Relaxed surfaces of MgO2Li2 (P-3m1)

Miller indices refer to the conventional cell with roughly a = 3.1 Å, c = 5.0 Å. A slab's termination, or an adsorbate's site, needn't be the most stable one. Unless it was free, the lattice is the bulk crystal's, which may come from another functional.

A (0001) slab (6 Li, 3 Mg and 6 O atoms), relaxed in r2SCAN+rVV10:
15
Lattice="3.0738 0 0 -1.5369 2.662 0 0 0 28.3164" pbc="T T F"
Li 0 1.775 7.16
O 1.537 0.887 7.839
Mg 0 0 9.04
O 0 1.775 10.242
Li 1.537 0.887 10.929
Li 0 1.775 12.27
O 1.537 0.887 12.957
Mg 0 0 14.158
O 0 1.775 15.36
Li 1.537 0.887 16.047
Li 0 1.775 17.387
O 1.537 0.887 18.074
Mg 0 0 19.277
O 0 1.775 20.478
Li 1.537 0.887 21.157

A (0001) slab (8 Li, 4 Mg and 8 O atoms), relaxed in r2SCAN+rVV10 with the first 6 atoms held:
20
Lattice="3.0738 0 0 -1.5369 2.662 0 0 0 33.4277" pbc="T T F"
Mg 0 0 14.158
O 0 1.775 15.358
Li 1.537 0.887 16.045
Li 0 1.775 17.383
O 1.537 0.887 18.07
Mg 0 0 19.269
Li 0 1.775 7.16
O 1.537 0.887 7.839
Mg 0 0 9.04
O 0 1.775 10.242
Li 1.537 0.887 10.929
Li 0 1.775 12.27
O 1.537 0.887 12.957
O 0 1.775 20.471
Li 1.537 0.887 21.158
Li 0 1.775 22.499
O 1.537 0.887 23.186
Mg 0 0 24.388
O 0 1.775 25.589
Li 1.537 0.887 26.268
